Relaxed point defects in GaAl3P4 (P-43m)

Each is one defect in a periodic cell, named by the atoms that it adds and removes. Nearby atoms may have rearranged, and its site needn't be the most stable one. Unless it was free, the lattice is the bulk crystal's, which may come from another functional.

Fe in place of one Al atom (Al17FeGa6P24, charge -1, atomic moments summing to 3.4 μB), relaxed in r2SCAN:
48
Lattice="-5.4738 -5.4738 5.4738 -5.4738 5.4738 5.4738 -5.4738 0 -10.9475" pbc="T T T"
Al -8.198 0.003 -8.192
P -6.821 1.37 -6.863
Al -8.235 -2.758 -5.454
Ga -5.507 -0.002 -5.481
Al -8.189 2.714 -5.492
P -9.605 -4.103 -4.084
P -12.291 -1.374 -4.088
P -6.859 -1.377 -4.093
P -9.575 1.373 -4.107
P -4.108 1.366 -4.109
Fe -10.949 -2.738 -2.736
Al -5.487 -2.737 -2.734
Al -8.23 -0.007 -2.72
Al -2.739 0.01 -2.736
Al -10.95 2.732 -2.736
P -6.852 -4.107 -1.367
P -15.037 -1.377 -1.38
P -9.605 -1.374 -1.385
P -4.107 -1.37 -1.373
P -12.324 1.372 -1.365
P -6.843 1.375 -1.367
P -9.581 4.102 -1.367
Al -8.237 -2.72 -0.019
Ga -16.391 -0.002 0.005
Ga -10.935 -0.008 -0.009
Ga -5.474 0.002 0.002
Al -8.215 2.741 0.001
P -12.318 -1.372 1.369
P -6.85 -1.371 1.369
P -9.58 1.378 1.378
P -4.098 1.367 1.369
P -6.843 4.105 1.374
Al -10.948 -2.736 2.731
Al -5.477 -2.736 2.742
Al -13.701 0.004 2.719
Al -8.212 0.006 2.737
Al -5.464 2.738 2.736
P -6.843 -4.107 4.109
P -9.574 -1.372 4.104
P -4.106 -1.375 4.105
P -6.844 1.378 4.096
Al -8.188 -2.72 5.494
Ga -10.949 0 5.47
Ga -5.487 -0.009 5.481
Al -8.209 2.74 5.473
P -9.582 1.374 6.84
P -6.844 4.102 6.841
Al -8.194 -0.008 8.192

Fe in place of one Al atom (Al17FeGa6P24, charge +1, atomic moments summing to 3.5 μB), loosely relaxed in r2SCAN:
48
Lattice="-5.4738 -5.4738 5.4738 -5.4738 5.4738 5.4738 -5.4738 0 -10.9475" pbc="T T T"
P -6.843 -1.356 -9.572
P -9.544 -1.354 -6.862
P -6.836 1.462 -6.845
Al -8.17 -2.717 -5.509
Ga -10.922 -0.029 -5.48
Ga -5.428 0.032 -5.477
Al -8.253 2.766 -5.437
P -9.592 -4.017 -4.098
P -12.308 -1.449 -4.096
P -6.821 -1.358 -4.131
P -9.591 1.349 -4.093
Al -8.215 -0.035 -2.762
Fe -10.95 -2.74 -2.737
Al -13.688 -0.032 -2.714
Al -2.737 -0.01 -2.737
Al -10.95 2.743 -2.736
Al -5.503 2.731 -2.728
P -6.818 -4.092 -1.359
P -9.6 -1.451 -1.37
P -4.098 -1.375 -1.367
P -12.308 1.348 -1.38
P -6.87 1.34 -1.375
P -9.578 4.117 -1.38
Al -8.178 -2.76 0.029
Ga -10.972 -0.026 0.006
Ga -5.483 -0.014 -0.005
Al -8.211 2.735 -0.009
P -9.575 -4.089 1.389
P -12.35 -1.352 1.392
P -6.836 -1.373 1.378
P -9.569 1.349 1.351
P -4.133 1.379 1.36
P -6.85 4.098 1.367
Al -5.449 -2.739 2.726
Al -8.213 -0.011 2.737
Al -2.73 0.047 2.7
Al -10.928 2.735 2.724
Al -13.689 0.047 2.77
Al -5.497 2.733 2.75
P -6.849 -4.086 4.085
P -9.589 -1.376 4.095
P -6.854 1.346 4.126
P -4.133 4.114 4.129
Al -8.246 -2.76 5.446
Ga -5.517 -5.441 5.471
Ga -10.939 -0.013 5.477
Al -8.213 2.734 5.483
P -9.557 1.344 6.849

Fe in place of one Al atom (Al17FeGa6P24, charge +3, atomic moments summing to 2.1 μB), relaxed in r2SCAN:
48
Lattice="-5.4738 -5.4738 5.4738 -5.4738 5.4738 5.4738 -5.4738 0 -10.9475" pbc="T T T"
P -6.77 1.45 -6.912
Al -8.204 -2.669 -5.494
Ga -10.892 0.027 -5.508
Ga -5.382 -0.013 -5.46
Al -8.218 2.803 -5.455
P -6.835 -1.352 -4.127
P -9.567 1.372 -4.121
P -9.67 -4.012 -4.023
P -12.244 -1.439 -4.037
Al -8.188 0.018 -2.792
Fe -10.955 -2.723 -2.729
Al -13.705 0.017 -2.681
Al -2.737 -0.019 -2.738
Al -10.949 2.738 -2.738
Al -5.481 2.73 -2.713
P -9.651 -1.438 -1.435
P -4.095 -1.379 -1.367
P -6.862 1.348 -1.369
P -12.331 1.377 -1.35
P -9.573 4.093 -1.377
P -15.065 -1.351 -1.347
Al -8.183 -2.793 0.01
Ga -11.006 0.023 0.032
Ga -5.481 -0.022 -0.018
Ga -0.096 -0.014 -0.02
Al -8.204 2.719 0.008
P -6.848 -1.377 1.349
P -9.578 -4.09 1.38
P -12.329 -1.348 1.394
P -9.564 1.34 1.363
P -4.138 1.372 1.371
P -6.851 4.097 1.367
Al -5.467 -2.748 2.71
Al -8.211 -0.037 2.734
Al -2.743 0.014 2.672
Al -10.928 2.737 2.722
Al -13.681 0.015 2.805
Al -5.498 2.737 2.75
P -6.847 -4.087 4.096
P -9.572 -1.377 4.122
P -4.101 -1.35 4.086
P -6.857 1.338 4.108
P -12.287 1.374 4.103
Al -8.241 -2.791 5.467
Ga -10.941 -0.022 5.486
Al -8.216 2.715 5.465
P -9.561 1.345 6.839
P -6.852 4.094 6.85

Fe in place of one Al atom (Al17FeGa6P24, charge -3, atomic moments summing to 2.4 μB), relaxed in r2SCAN:
48
Lattice="-5.4738 -5.4738 5.4738 -5.4738 5.4738 5.4738 -5.4738 0 -10.9475" pbc="T T T"
Al -8.185 0.005 -8.161
P -6.821 1.396 -6.865
P -9.578 -1.379 -6.829
Ga -5.539 -0.004 -5.497
Al -8.201 2.703 -5.499
Al -8.228 -2.771 -5.45
P -9.602 -4.077 -4.077
P -12.278 -1.415 -4.067
P -6.861 -1.383 -4.075
P -9.584 1.358 -4.099
P -4.116 1.361 -4.118
Al -13.64 -0.03 -2.772
Fe -10.954 -2.758 -2.735
Al -5.483 -2.738 -2.713
Al -8.253 -0.03 -2.699
Al -2.737 0.031 -2.738
Al -10.95 2.734 -2.739
P -6.876 -4.101 -1.369
P -9.621 -1.414 -1.409
P -4.101 -1.354 -1.363
P -12.308 1.36 -1.373
P -6.837 1.385 -1.383
P -9.579 4.103 -1.366
Al -8.252 -2.699 -0.018
Ga -16.358 0 0.025
Ga -10.909 -0.043 -0.031
Ga -5.479 0.035 0.013
Al -8.211 2.734 0.002
P -12.323 -1.381 1.356
P -6.852 -1.368 1.377
P -1.375 -1.367 1.368
P -9.592 1.39 1.38
P -4.075 1.372 1.368
P -6.843 4.121 1.362
Al -10.939 -2.73 2.721
Al -13.716 0.001 2.689
Al -8.212 0.035 2.734
Al -5.467 2.731 2.714
Al -5.484 -2.733 2.751
P -6.835 -4.113 4.118
P -9.57 -1.366 4.094
P -6.835 1.389 4.093
Al -8.173 -2.701 5.49
Ga -10.945 0.036 5.457
Ga -5.514 -0.039 5.505
Al -8.212 2.731 5.475
P -9.585 1.38 6.859
P -9.568 -1.38 9.549

Fe in place of one Al atom (Al17FeGa6P24, charge -2, atomic moments summing to 2.6 μB), loosely relaxed in r2SCAN:
48
Lattice="-5.4738 -5.4738 5.4738 -5.4738 5.4738 5.4738 -5.4738 0 -10.9475" pbc="T T T"
P -6.841 -1.362 -9.577
Al -8.185 0.016 -8.167
P -6.807 1.408 -6.885
P -9.577 -1.375 -6.838
Ga -5.535 0.015 -5.498
Al -8.185 2.696 -5.498
Al -8.237 -2.778 -5.45
P -9.616 -4.063 -4.062
P -12.279 -1.416 -4.06
P -6.861 -1.379 -4.093
P -9.581 1.368 -4.105
P -4.109 1.366 -4.112
Al -13.649 -0.025 -2.767
Fe -10.95 -2.741 -2.737
Al -5.492 -2.737 -2.735
Al -8.25 -0.025 -2.708
Al -2.74 0.016 -2.736
Al -10.949 2.73 -2.738
P -6.858 -4.107 -1.367
P -15.037 -1.379 -1.381
P -9.618 -1.416 -1.414
P -4.108 -1.368 -1.37
P -12.316 1.367 -1.37
P -6.848 1.375 -1.371
P -9.583 4.109 -1.37
Al -8.247 -2.703 -0.026
Ga -16.362 0.016 0.023
Ga -10.915 -0.038 -0.036
Ga -5.477 0.009 0.007
Al -8.221 2.745 -0.003
P -12.32 -1.374 1.365
P -6.848 -1.371 1.376
P -9.586 1.378 1.374
P -4.092 1.367 1.368
P -6.843 4.108 1.372
Al -10.952 -2.735 2.724
Al -13.714 0.016 2.694
Al -8.212 0.015 2.737
Al -5.459 2.737 2.736
Al -5.473 -2.734 2.75
P -6.842 -4.108 4.112
P -9.576 -1.371 4.097
P -6.839 1.379 4.102
Al -8.178 -2.703 5.499
Ga -10.947 0.008 5.465
Ga -5.508 -0.037 5.508
Al -8.204 2.745 5.48
P -9.579 1.375 6.845

Fe in place of one Al atom (Al17FeGa6P24, atomic moments summing to 4.1 μB), relaxed in r2SCAN:
48
Lattice="-5.4738 -5.4738 5.4738 -5.4738 5.4738 5.4738 -5.4738 0 -10.9475" pbc="T T T"
P -6.828 1.377 -6.851
Al -8.219 -2.734 -5.471
Ga -10.942 -0.004 -5.475
Ga -5.468 -0.006 -5.473
Al -8.205 2.739 -5.476
P -9.599 -4.095 -4.094
P -12.303 -1.379 -4.093
P -6.848 -1.37 -4.103
P -9.577 1.372 -4.108
Fe -10.95 -2.74 -2.735
Al -5.475 -2.737 -2.737
Al -13.681 -0.001 -2.735
Al -8.217 -0.001 -2.74
Al -2.739 0.003 -2.737
Al -10.95 2.736 -2.736
Al -5.477 2.736 -2.734
P -6.842 -4.104 -1.367
P -9.594 -1.38 -1.381
P -4.103 -1.371 -1.372
P -12.322 1.372 -1.364
P -6.847 1.365 -1.368
P -9.576 4.099 -1.37
Al -8.216 -2.738 -0.004
Ga -10.954 -0.004 -0.001
Ga -5.475 -0.005 -0.002
Ga -0.008 -0.005 -0.002
Al -8.21 2.735 0.002
P -9.58 -4.102 1.37
P -12.322 -1.366 1.376
P -6.848 -1.369 1.369
P -9.579 1.368 1.369
P -4.108 1.37 1.368
P -6.847 4.105 1.372
Al -5.475 -2.738 2.734
Al -13.692 0.007 2.742
Al -8.212 0.001 2.737
Al -2.732 0.007 2.733
Al -5.476 2.737 2.738
P -6.846 -4.102 4.104
P -9.575 -1.37 4.103
P -4.102 -1.368 4.098
P -6.845 1.368 4.106
P -4.102 4.104 4.104
Al -8.209 -2.737 5.479
Ga -10.947 -0.005 5.473
Al -8.214 2.734 5.473
P -9.578 1.366 6.842
P -6.847 4.1 6.843

Fe in place of one Al atom (Al17FeGa6P24, charge +2, atomic moments summing to 2.8 μB), loosely relaxed in r2SCAN:
48
Lattice="-5.4738 -5.4738 5.4738 -5.4738 5.4738 5.4738 -5.4738 0 -10.9475" pbc="T T T"
P -6.857 1.482 -6.897
Al -8.18 -2.697 -5.499
Ga -10.918 -0.02 -5.455
Ga -5.405 0.032 -5.501
Al -8.261 2.783 -5.445
P -6.817 -1.34 -4.152
P -9.59 1.365 -4.098
P -9.586 -3.996 -4.037
P -12.312 -1.442 -4.001
Al -8.185 0.002 -2.793
Fe -10.96 -2.761 -2.738
Al -13.736 0.008 -2.682
Al -2.744 -0.005 -2.736
Al -10.958 2.746 -2.735
Al -5.488 2.728 -2.72
P -9.617 -1.447 -1.457
P -4.105 -1.374 -1.376
P -6.867 1.349 -1.373
P -12.327 1.368 -1.373
P -9.572 4.111 -1.39
Al -8.179 -2.787 -0.008
Ga -11.001 -0.022 -0.018
Ga -5.49 -0.017 -0.011
Ga -0.087 0.033 0.025
Al -8.211 2.733 -0.003
P -9.573 1.333 1.333
P -9.578 -4.08 1.371
P -12.333 -1.364 1.379
P -6.864 -1.37 1.353
P -1.393 -1.361 1.391
P -4.164 1.373 1.385
P -6.858 4.101 1.378
Al -5.483 -2.738 2.721
Al -8.224 -0.02 2.738
Al -2.775 0.02 2.701
Al -10.926 2.738 2.701
Al -13.661 0.017 2.772
Al -5.518 2.737 2.776
P -6.863 -4.073 4.108
P -9.582 -1.375 4.12
P -4.107 -1.363 4.104
P -6.871 1.331 4.145
P -12.279 1.374 4.092
P -4.156 4.135 4.152
Al -8.264 -2.783 5.486
Ga -10.948 -0.014 5.484
Al -8.232 2.733 5.481
P -9.581 1.356 6.852
